Relaxed structures: R3c LiNbO3(11-20) on Pnnm CaCl2(100)

2 cells of LiNbO3(11-20) on 3 of CaCl2(100), with [2-201] along [01-1]; the film is strained by +2.6% and −3.9% in the plane and +0.7% along its normal. The learned potential PET-MAD placed the film on the substrate, for up to three pairs of terminations. DFT then relaxed up to 6 Å on each side of the interface, with the rest of the substrate held and the rest of the film rigid, and the same atoms of each slab alone.

The interface (18 Ca, 36 Cl, 32 Li, 32 Nb and 96 O atoms), relaxed in r2SCAN+rVV10:
214
Lattice="4.1424 6.4713 0 -8.2848 6.4713 0 0 0 53.76" pbc="T T F"
Cl -0.003 2.683 7.171
Cl -4.146 9.155 7.171
Cl -0.003 9.155 7.171
Ca -2.074 3.172 8.742
Ca -6.217 9.644 8.742
Ca -2.074 9.644 8.742
Cl -4.144 4.245 10.257
Cl -0.002 4.245 10.257
Cl -6.215 7.404 10.295
Cl -2.073 7.404 10.295
Cl 2.07 7.404 10.295
Cl -4.144 10.716 10.257
Ca -4.145 6.452 11.838
Ca -0.002 6.452 11.838
Ca -4.145 12.923 11.838
Cl -6.214 5.391 13.264
Cl -2.071 5.391 13.264
Cl 2.071 5.391 13.264
Cl 0 2.155 13.519
Cl -4.142 8.626 13.519
Cl 0 8.626 13.519
Ca -2.071 3.236 14.942
Ca 2.071 3.236 14.942
Ca -2.071 9.707 14.942
Cl -4.142 4.316 16.366
Cl 0 4.316 16.366
Cl -4.142 10.787 16.366
Cl -6.214 7.552 16.621
Cl -2.071 7.552 16.621
Cl 2.071 7.552 16.621
Ca 0 0 18.044
Ca -4.142 6.471 18.044
Ca 0 6.471 18.044
Cl -6.214 5.391 19.467
Cl -2.071 5.391 19.467
Cl 2.071 5.391 19.467
Cl 0 2.155 19.723
Cl -4.142 8.626 19.723
Cl 0 8.626 19.723
Ca -2.058 3.143 21.053
Ca 1.981 3.314 21.213
Ca -2.036 9.704 21.158
Cl -4.015 4.385 22.451
Cl -0.198 4.537 22.476
Cl -4.167 10.95 22.679
Cl -6.105 7.894 23.141
Cl -2.013 7.917 23.113
Cl -1.809 1.452 23.26
Ca -2.207 3.979 24.455
Ca -3.934 8.872 24.578
Ca -7.953 6.619 24.824
Cl -4.141 6.081 25.328
Cl 0.194 2.997 25.529
O -3.284 10.909 25.757
Cl 0.057 8.716 26.065
O 2.913 6.655 26.583
O -2.099 4.519 26.652
O -6.454 7.42 26.659
O -3.66 8.568 26.918
O 0.498 5.583 27.092
Nb -4.913 7.18 27.54
Nb -2.894 10.471 27.488
Nb -0.633 4.21 27.638
Li -3.744 4.468 27.64
Li 2.214 4.616 27.593
Nb 1.54 7.319 27.603
Li 0.221 1.354 27.65
Li -1.883 7.579 27.792
O -5.625 5.217 27.922
O -1.584 2.311 28.203
O 1.019 3.176 28.468
O -3.215 6.312 28.498
O -4.344 10.994 28.469
O -0.139 7.605 28.757
O -2.191 9.255 29.019
O 1.995 6.16 29.187
O -5.256 7.947 29.244
O -1.065 4.83 29.374
O -3.664 3.829 29.541
O -7.784 7.07 29.52
Nb -0.628 8.929 30.1
Nb 1.461 2.494 30.168
Li -1.838 2.882 30.175
Nb -2.71 5.71 30.217
Nb 3.557 5.734 30.196
Li -5.966 6.108 30.236
Li 0.241 6.167 30.165
Li -3.847 9.244 30.181
O -5.705 10.327 30.767
O -1.681 7.105 30.853
O -3.155 11.247 31.017
O 0.976 8.057 31.105
O -0.109 2.798 31.165
O -4.299 6.011 31.211
O -6.331 7.662 31.733
O -2.205 4.402 31.765
O -1.143 9.63 31.844
O 3.08 6.416 31.873
O 0.472 5.455 32.097
O -3.671 8.691 32.097
Li 0.244 1.257 32.75
Nb -0.617 4.102 32.735
Li -3.898 4.492 32.75
Nb -4.759 7.337 32.735
Li 2.317 4.488 32.752
Nb 1.453 7.336 32.77
Li -1.826 7.724 32.752
Nb -2.689 10.572 32.77
O -1.599 2.218 33.406
O -5.741 5.454 33.406
O 0.985 3.173 33.637
O -3.157 6.409 33.637
O -0.119 7.642 33.764
O -4.261 10.877 33.764
O 1.953 6.023 34.312
O -2.19 9.258 34.312
O -1.085 4.794 34.439
O -5.227 8.03 34.439
O -3.671 3.837 34.672
O -7.813 7.073 34.672
Nb 1.453 2.483 35.344
Li -1.826 2.87 35.326
Nb -2.689 5.718 35.344
Nb 3.526 5.72 35.31
Li -5.968 6.106 35.326
Li 0.244 6.11 35.325
Nb -0.617 8.955 35.31
Li -3.898 9.346 35.325
O -1.599 7.072 35.98
O -5.741 10.307 35.98
O 0.985 8.027 36.212
O -3.157 11.262 36.212
O -0.119 2.788 36.338
O -4.261 6.024 36.338
O -2.19 4.405 36.887
O -6.332 7.64 36.887
O 3.058 6.412 37.014
O -1.085 9.648 37.014
O 0.472 5.455 37.246
O -3.671 8.691 37.246
Li 0.244 1.257 37.899
Nb -0.617 4.102 37.884
Li -3.898 4.492 37.899
Li 2.317 4.488 37.901
Nb -4.759 7.337 37.884
Nb 1.453 7.336 37.919
Li -1.826 7.724 37.901
Nb -2.689 10.572 37.919
O -1.599 2.218 38.555
O -5.741 5.454 38.555
O 0.985 3.173 38.786
O -3.157 6.409 38.786
O -0.119 7.642 38.913
O -4.261 10.877 38.913
O 1.953 6.023 39.461
O -2.19 9.258 39.461
O -1.085 4.794 39.588
O -5.227 8.03 39.588
O -3.671 3.837 39.821
O -7.813 7.073 39.821
Nb 1.453 2.483 40.493
Li -1.826 2.87 40.476
Nb -2.689 5.718 40.493
Nb 3.526 5.72 40.459
Li -5.968 6.106 40.476
Li 0.244 6.11 40.474
Nb -0.617 8.955 40.459
Li -3.898 9.346 40.474
O -1.599 7.072 41.129
O -5.741 10.307 41.129
O 0.94 8.016 41.377
O -3.202 11.252 41.377
O -0.117 2.822 41.487
O -4.26 6.058 41.487
O -2.24 4.41 42.055
O -6.383 7.646 42.055
O 3.066 6.474 42.155
O -1.077 9.71 42.155
O 0.451 5.444 42.427
O -3.692 8.68 42.427
Li 0.18 1.393 42.879
Li -3.962 4.628 42.879
Li 2.214 4.456 42.983
Li -1.928 7.692 42.983
Nb -0.708 4.168 43.112
Nb 1.531 7.288 43.095
Nb -4.85 7.404 43.112
Nb -2.611 10.524 43.095
O -1.634 2.254 43.733
O -5.776 5.489 43.733
O 0.879 3.128 43.913
O -3.264 6.364 43.913
O -0.225 7.714 43.922
O -4.368 10.95 43.922
O 1.932 6.125 44.602
O -2.211 9.361 44.602
O -1.11 4.884 44.799
O -5.252 8.119 44.799
O -3.598 3.742 45.492
O -7.74 6.978 45.492
Nb 1.209 2.522 45.642
Nb -2.933 5.757 45.642
Nb -0.514 8.585 45.553
Nb -4.656 11.821 45.553
Li -1.934 2.538 45.822
Li -6.077 5.774 45.822
Li 0.462 5.783 45.786
Li -3.68 9.019 45.786
O 2.239 4.009 46.275
O -1.903 7.245 46.275
O 0.747 7.707 46.486
O -3.396 10.943 46.486
O -0.248 2.844 46.583
O -4.391 6.08 46.583

The strained slab of R3c LiNbO3(11-20) alone (32 Li, 32 Nb and 96 O atoms), relaxed in r2SCAN+rVV10:
160
Lattice="4.1424 6.4713 0 -8.2848 6.4713 0 0 0 34.56" pbc="T T F"
O -3.89 11.09 6.938
Li 2.569 5.273 6.997
O 2.741 7.034 7.518
O -6.276 7.731 7.572
O -2.001 4.25 7.73
O 0.616 5.467 8.013
O -3.494 8.506 7.997
Li 0.269 1.212 8.332
Nb -3.045 10.484 8.345
O -5.572 5.2 8.48
Nb -4.905 7.233 8.537
Li -3.669 4.433 8.695
Nb -0.557 4.237 8.763
Nb 1.598 7.282 8.907
Li -2.003 7.66 8.896
O 0.881 2.967 9.421
O -0.192 7.92 9.357
O -1.629 2.29 9.512
O -3.199 6.257 9.481
O -4.286 10.97 9.609
O -5.303 7.881 10.243
O -2.228 9.369 10.18
O -1 4.944 10.433
O 1.863 6.098 10.388
O -3.656 3.883 10.612
O -7.803 6.995 10.561
Nb 1.39 2.444 11.146
Nb -0.685 8.993 11.115
Nb -2.73 5.721 11.22
Nb 3.538 5.66 11.22
Li -3.903 9.298 11.192
Li -1.894 2.863 11.322
Li -6.022 6.156 11.382
Li 0.187 6.157 11.382
O -1.651 7.149 11.78
O -5.741 10.25 11.759
O 0.915 8.005 12.115
O -3.172 11.255 12.105
O -0.129 2.788 12.21
O -4.29 6.037 12.241
O -2.195 4.434 12.79
O -6.335 7.646 12.751
O 3.047 6.381 12.915
O -1.121 9.667 12.868
O 0.467 5.451 13.135
O -3.676 8.687 13.135
Li 0.239 1.253 13.788
Nb -0.622 4.098 13.773
Li -3.903 4.489 13.788
Li 2.312 4.484 13.789
Nb -4.764 7.334 13.773
Nb 1.448 7.332 13.807
Li -1.831 7.72 13.789
Nb -2.694 10.568 13.807
O -1.604 2.215 14.443
O -5.746 5.45 14.443
O 0.98 3.17 14.675
O -3.163 6.405 14.675
O -0.124 7.638 14.801
O -4.267 10.874 14.801
O 1.948 6.019 15.35
O -2.195 9.254 15.35
O -1.09 4.79 15.477
O -5.232 8.026 15.477
O -3.676 3.833 15.709
O -7.818 7.069 15.709
Nb 3.52 5.716 16.347
Nb -0.622 8.951 16.347
Nb 1.448 2.479 16.382
Li -1.831 2.867 16.364
Nb -2.694 5.715 16.382
Li -5.973 6.102 16.364
Li 0.239 6.106 16.362
Li -3.903 9.342 16.362
O -1.604 7.068 17.018
O -5.746 10.304 17.018
O 0.98 8.023 17.249
O -3.163 11.259 17.249
O -0.124 2.785 17.376
O -4.267 6.02 17.376
O -2.195 4.401 17.924
O -6.337 7.637 17.924
O 3.053 6.408 18.051
O -1.09 9.644 18.051
O 0.467 5.451 18.284
O -3.676 8.687 18.284
Li 0.239 1.253 18.937
Nb -0.622 4.098 18.922
Li -3.903 4.489 18.937
Li 2.312 4.484 18.939
Nb -4.764 7.334 18.922
Li -1.831 7.72 18.939
Nb 1.448 7.332 18.957
Nb -2.694 10.568 18.957
O -1.604 2.215 19.593
O -5.746 5.45 19.593
O 0.98 3.17 19.824
O -3.163 6.405 19.824
O -0.124 7.638 19.95
O -4.267 10.874 19.95
O 1.948 6.019 20.499
O -2.195 9.254 20.499
O -1.09 4.79 20.626
O -5.232 8.026 20.626
O -3.676 3.833 20.858
O -7.818 7.069 20.858
Nb 1.448 2.479 21.531
Li -1.831 2.867 21.513
Nb -2.694 5.715 21.531
Nb 3.52 5.716 21.497
Li -5.973 6.102 21.513
Li 0.239 6.106 21.511
Nb -0.622 8.951 21.497
Li -3.903 9.342 21.511
O -1.604 7.068 22.167
O -5.746 10.304 22.167
O 0.935 8.012 22.415
O -3.207 11.248 22.415
O -0.122 2.818 22.525
O -4.265 6.054 22.525
O -2.245 4.406 23.093
O -6.388 7.642 23.093
O 3.061 6.47 23.193
O -1.082 9.706 23.193
O 0.446 5.441 23.465
O -3.697 8.676 23.465
Li 0.175 1.389 23.917
Li -3.967 4.624 23.917
Li 2.209 4.452 24.02
Li -1.933 7.688 24.02
Nb -0.713 4.164 24.15
Nb 1.526 7.285 24.133
Nb -4.855 7.4 24.15
Nb -2.616 10.52 24.133
O -1.639 2.25 24.77
O -5.781 5.486 24.77
O 0.874 3.125 24.951
O -3.269 6.36 24.951
O -0.231 7.71 24.96
O -4.373 10.946 24.96
O 1.926 6.122 25.64
O -2.216 9.357 25.64
O -1.115 4.88 25.837
O -5.257 8.116 25.837
O -3.603 3.739 26.53
O -7.745 6.974 26.53
Nb -0.519 8.581 26.59
Nb -4.661 11.817 26.59
Nb 1.204 2.518 26.68
Nb -2.938 5.753 26.68
Li 0.457 5.78 26.824
Li -3.685 9.015 26.824
Li -1.94 2.534 26.859
Li -6.082 5.77 26.859
O 2.234 4.006 27.313
O -1.908 7.241 27.313
O 0.742 7.703 27.523
O -3.401 10.939 27.523
O -0.254 2.84 27.621
O -4.396 6.076 27.621

The interface (18 Ca, 36 Cl, 32 Li, 32 Nb and 96 O atoms), relaxed in r2SCAN+rVV10:
214
Lattice="4.1424 6.4713 0 -8.2848 6.4713 0 0 0 53.76" pbc="T T F"
Cl -0.003 2.683 6.916
Cl -4.146 9.155 6.916
Cl -0.003 9.155 6.916
Ca -2.074 3.172 8.487
Ca -6.217 9.644 8.487
Ca -2.074 9.644 8.487
Cl -4.144 4.245 10.001
Cl -0.002 4.245 10.001
Cl -6.215 7.404 10.04
Cl -2.073 7.404 10.04
Cl 2.07 7.404 10.04
Cl -4.144 10.716 10.001
Ca -4.145 6.452 11.583
Ca -0.002 6.452 11.583
Ca -4.145 12.923 11.583
Cl -6.214 5.391 13.009
Cl -2.071 5.391 13.009
Cl 2.071 5.391 13.009
Cl 0 2.155 13.264
Cl -4.142 8.626 13.264
Cl 0 8.626 13.264
Ca -2.071 3.236 14.687
Ca 2.071 3.236 14.687
Ca -2.071 9.707 14.687
Cl -4.142 4.316 16.11
Cl 0 4.316 16.11
Cl -4.142 10.787 16.11
Cl -6.214 7.552 16.366
Cl -2.071 7.552 16.366
Cl 2.071 7.552 16.366
Ca 0 0 17.789
Ca -4.142 6.471 17.789
Ca 0 6.471 17.789
Cl -6.214 5.391 19.212
Cl -2.071 5.391 19.212
Cl 2.071 5.391 19.212
Cl 0 2.155 19.468
Cl -4.142 8.626 19.468
Cl 0 8.626 19.468
Ca 2.086 3.283 20.835
Ca -2.113 3.2 20.93
Ca -2.029 9.697 20.952
Cl -4.094 11.086 21.946
Cl -0.042 4.452 22.097
Cl -4.107 4.557 22.25
Cl -6.453 7.76 22.631
Cl -1.97 7.765 22.949
Cl 1.823 7.77 23.089
Ca -4.327 6.812 23.898
Ca 3.998 6.476 23.999
Ca 0.175 5.85 24.348
Cl 2.61 4.36 24.796
Cl -6.314 5.085 25.029
O -0.21 4.005 25.593
Cl -2.54 5.808 25.748
O -5.055 7.668 25.951
O -0.413 0.599 26.215
O 0.896 6.326 26.529
O -0.274 9.618 26.462
O -2.995 9.032 26.793
Li -4.766 10.076 26.826
Li -6.952 6.714 27.059
Nb -1.712 10.309 27.228
Nb 0.186 4.009 27.316
Nb -3.985 7.251 27.349
Li -0.65 7.305 27.346
Nb 2.31 7.252 27.344
Li -2.882 3.579 27.453
O -1.059 2.674 27.837
O -4.982 5.708 27.833
O 1.842 3.411 27.948
O -3.453 11.43 28.072
O 0.756 8.221 28.315
O -2.261 6.942 28.396
O -0.274 5.227 28.793
O 2.678 6.39 28.932
O -4.489 8.314 28.89
O -1.397 9.727 29.044
O -7.198 7.468 29.176
O -2.964 4.273 29.258
Li -4.808 5.187 29.811
Nb -1.876 5.649 29.819
Li -2.735 8.431 29.837
Nb -6.083 8.81 29.819
Nb -3.904 12 29.777
Li -0.691 1.972 29.924
Li 1.384 5.247 29.938
Nb 0.175 8.851 29.974
O -5.049 10.633 30.372
O -0.861 7.451 30.592
O 0.668 3.308 30.687
O -6.512 5.249 30.835
O -3.475 6.499 30.771
O -2.339 2.076 30.919
O -0.336 0.369 31.387
O -4.414 3.698 31.478
O -1.356 4.916 31.542
O -5.577 8.111 31.498
O 1.171 5.852 31.776
O -2.972 9.088 31.776
Li -2.744 3.579 32.429
Nb 0.189 3.971 32.449
Li -6.886 6.815 32.429
Li -0.674 6.819 32.431
Nb -3.953 7.207 32.449
Nb 2.259 7.206 32.414
Li -4.817 10.055 32.431
Nb -1.883 10.441 32.414
O -0.901 2.618 33.085
O -5.044 5.854 33.085
O 0.658 8.134 33.316
O -3.485 11.37 33.316
O 1.762 3.666 33.443
O -2.381 6.901 33.443
O -0.31 5.285 33.992
O -4.453 8.52 33.992
O 2.727 6.513 34.118
O -1.415 9.749 34.118
O -2.972 4.234 34.351
O -7.114 7.47 34.351
Li -0.674 1.966 35.006
Li -4.817 5.201 35.006
Li 1.398 5.197 35.004
Nb -1.883 5.588 34.989
Li -2.744 8.433 35.004
Nb -6.026 8.823 34.989
Nb 0.189 8.825 35.024
Nb -3.953 12.06 35.024
O -0.901 7.471 35.66
O -5.043 10.707 35.66
O 0.658 3.281 35.891
O -3.485 6.516 35.891
O -2.381 2.048 36.018
O -6.523 5.283 36.018
O -0.31 0.431 36.566
O -4.453 3.667 36.566
O -1.415 4.896 36.693
O -5.558 8.131 36.693
O 1.171 5.852 36.926
O -2.972 9.088 36.926
Li -2.744 3.579 37.578
Nb 0.189 3.971 37.598
Li -6.886 6.815 37.578
Li -0.674 6.819 37.58
Nb -3.953 7.207 37.598
Nb 2.259 7.206 37.564
Li -4.817 10.055 37.58
Nb -1.883 10.441 37.564
O -0.901 2.618 38.234
O -5.043 5.854 38.234
O 0.658 8.134 38.466
O -3.485 11.37 38.466
O 1.762 3.666 38.592
O -2.381 6.901 38.592
O -0.31 5.285 39.141
O -4.453 8.52 39.141
O 2.727 6.513 39.268
O -1.415 9.749 39.268
O -2.972 4.234 39.5
O -7.114 7.47 39.5
Nb -1.883 5.588 40.138
Nb -6.026 8.823 40.138
Li -0.674 1.966 40.155
Li -4.817 5.201 40.155
Li 1.398 5.197 40.153
Li -2.744 8.433 40.153
Nb 0.189 8.825 40.173
Nb -3.953 12.06 40.173
O -0.901 7.471 40.809
O -5.043 10.707 40.809
O 0.657 3.285 41.04
O -3.485 6.52 41.04
O -2.372 2.057 41.17
O -6.514 5.292 41.17
O -0.278 0.45 41.717
O -4.42 3.685 41.717
O -1.416 4.913 41.839
O -5.559 8.148 41.839
O 1.194 5.848 42.099
O -2.949 9.083 42.099
Li -2.667 3.518 42.553
Li -6.809 6.754 42.553
Nb 2.286 7.206 42.709
Nb -1.856 10.442 42.709
Nb 0.218 3.954 42.754
Li -0.741 6.747 42.776
Nb -3.924 7.189 42.754
Li -4.883 9.983 42.776
O -0.956 2.662 43.401
O -5.098 5.897 43.401
O 0.688 8.195 43.651
O -3.455 11.431 43.651
O 1.686 3.616 43.81
O -2.456 6.851 43.81
O -0.281 5.338 44.238
O -4.423 8.573 44.238
O 2.776 6.596 44.406
O -1.366 9.832 44.406
Li 1.537 5.23 45.077
Li -2.605 8.465 45.077
Li -0.774 1.906 45.223
Li -4.917 5.142 45.223
O -3.131 4.402 45.393
O -7.274 7.637 45.393
Nb 0.327 8.833 45.364
Nb -3.815 12.068 45.364
Nb -1.549 5.608 45.582
Nb -5.692 8.844 45.582
O -1.06 7.579 45.973
O -5.203 10.815 45.973
O 1.754 8.333 46.253
O -2.389 11.569 46.253
O -0.661 4.823 46.836
O -4.804 8.059 46.836

The strained slab of R3c LiNbO3(11-20) alone (32 Li, 32 Nb and 96 O atoms), relaxed in r2SCAN+rVV10:
160
Lattice="4.1424 6.4713 0 -8.2848 6.4713 0 0 0 34.56" pbc="T T F"
O 1.472 3.155 6.788
O -2.685 6.4 6.772
O 3.822 6.696 7.309
O -0.32 9.932 7.31
O 1.011 5.941 7.59
O -3.132 9.18 7.59
Nb 0.539 3.984 7.982
Nb -3.607 7.222 7.978
O -1.054 2.769 8.156
O -5.199 6.005 8.157
Nb 2.401 7.215 8.188
Nb -1.742 10.452 8.188
Li -2.841 3.53 8.322
Li -6.984 6.768 8.322
Li -4.693 10.072 8.45
Li -0.547 6.834 8.454
O 0.707 8.202 9.15
O -3.437 11.438 9.151
O -2.36 6.957 9.344
O 1.783 3.727 9.352
O -0.394 5.21 9.748
O -4.537 8.447 9.747
O 2.755 6.563 9.9
O -1.388 9.798 9.9
O -3.034 4.269 10.163
O -7.176 7.506 10.163
Li 1.325 5.145 10.788
Nb -1.857 5.565 10.806
Li -2.816 8.38 10.785
Nb -5.998 8.801 10.807
Nb 0.212 8.817 10.845
Nb -3.93 12.053 10.845
Li -0.605 1.912 11.01
Li -4.747 5.147 11.009
O -0.875 7.454 11.466
O -5.016 10.69 11.469
O 0.652 3.28 11.739
O -3.49 6.516 11.737
O -2.353 2.05 11.844
O -6.495 5.286 11.844
O -0.307 0.422 12.397
O -4.449 3.657 12.397
O -1.412 4.895 12.524
O -5.554 8.131 12.525
O 1.17 5.844 12.759
O -2.973 9.08 12.759
Li -2.745 3.571 13.412
Nb 0.188 3.963 13.432
Li -6.887 6.807 13.412
Li -0.675 6.811 13.414
Nb -3.954 7.199 13.432
Nb 2.258 7.197 13.397
Li -4.818 10.047 13.414
Nb -1.884 10.433 13.397
O -0.902 2.61 14.068
O -5.045 5.845 14.068
O 0.657 8.126 14.299
O -3.486 11.361 14.299
O 1.761 3.657 14.425
O -2.382 6.893 14.425
O -0.311 5.277 14.974
O -4.454 8.512 14.974
O 2.726 6.505 15.101
O -1.416 9.741 15.101
O -2.973 4.226 15.334
O -7.115 7.462 15.334
Li -0.675 1.958 15.988
Li -4.818 5.193 15.988
Li 1.397 5.189 15.986
Nb -1.884 5.58 15.972
Li -2.745 8.425 15.986
Nb -6.027 8.815 15.972
Nb 0.188 8.816 16.006
Nb -3.954 12.052 16.006
O -0.902 7.463 16.642
O -5.045 10.699 16.642
O 0.657 3.272 16.873
O -3.486 6.508 16.873
O -2.382 2.039 17
O -6.524 5.275 17
O -0.311 0.423 17.549
O -4.454 3.659 17.549
O -1.416 4.887 17.676
O -5.559 8.123 17.676
O 1.17 5.844 17.908
O -2.973 9.08 17.908
Nb 2.258 7.197 18.546
Nb -1.884 10.433 18.546
Li -2.745 3.571 18.561
Nb 0.188 3.963 18.581
Li -6.887 6.807 18.561
Li -0.675 6.811 18.563
Nb -3.954 7.199 18.581
Li -4.818 10.047 18.563
O -0.902 2.61 19.217
O -5.044 5.845 19.217
O 0.657 8.126 19.448
O -3.486 11.361 19.448
O 1.761 3.657 19.575
O -2.382 6.893 19.575
O -0.311 5.277 20.123
O -4.454 8.512 20.123
O 2.726 6.505 20.25
O -1.416 9.741 20.25
O -2.973 4.226 20.483
O -7.115 7.462 20.483
Li -0.675 1.958 21.138
Li -4.818 5.193 21.138
Li 1.397 5.189 21.136
Nb -1.884 5.58 21.121
Li -2.745 8.425 21.136
Nb -6.027 8.815 21.121
Nb 0.188 8.816 21.155
Nb -3.954 12.052 21.155
O -0.902 7.463 21.791
O -5.045 10.699 21.791
O 0.656 3.277 22.022
O -3.486 6.512 22.022
O -2.373 2.048 22.152
O -6.515 5.284 22.152
O -0.279 0.442 22.699
O -4.421 3.677 22.699
O -1.417 4.904 22.821
O -5.56 8.14 22.821
O 1.193 5.839 23.081
O -2.95 9.075 23.081
Li -2.668 3.51 23.535
Li -6.81 6.746 23.535
Nb 0.217 3.946 23.737
Nb -3.925 7.181 23.737
Nb 2.285 7.198 23.692
Nb -1.857 10.434 23.692
Li -0.742 6.739 23.759
Li -4.884 9.975 23.759
O -0.957 2.654 24.384
O -5.099 5.889 24.384
O 0.687 8.187 24.634
O -3.456 11.423 24.634
O 1.685 3.607 24.793
O -2.458 6.843 24.793
O -0.282 5.33 25.22
O -4.425 8.565 25.22
O 2.775 6.588 25.389
O -1.367 9.824 25.389
Li 1.536 5.221 26.059
Li -2.606 8.457 26.059
Li -0.775 1.898 26.206
Li -4.918 5.134 26.206
Nb 0.326 8.824 26.347
Nb -3.816 12.06 26.347
O -3.132 4.393 26.376
O -7.274 7.629 26.376
Nb -1.55 5.6 26.564
Nb -5.693 8.836 26.564
O -1.061 7.571 26.955
O -5.204 10.806 26.955
O 1.753 8.325 27.235
O -2.39 11.561 27.235
O -0.662 4.815 27.819
O -4.805 8.051 27.819
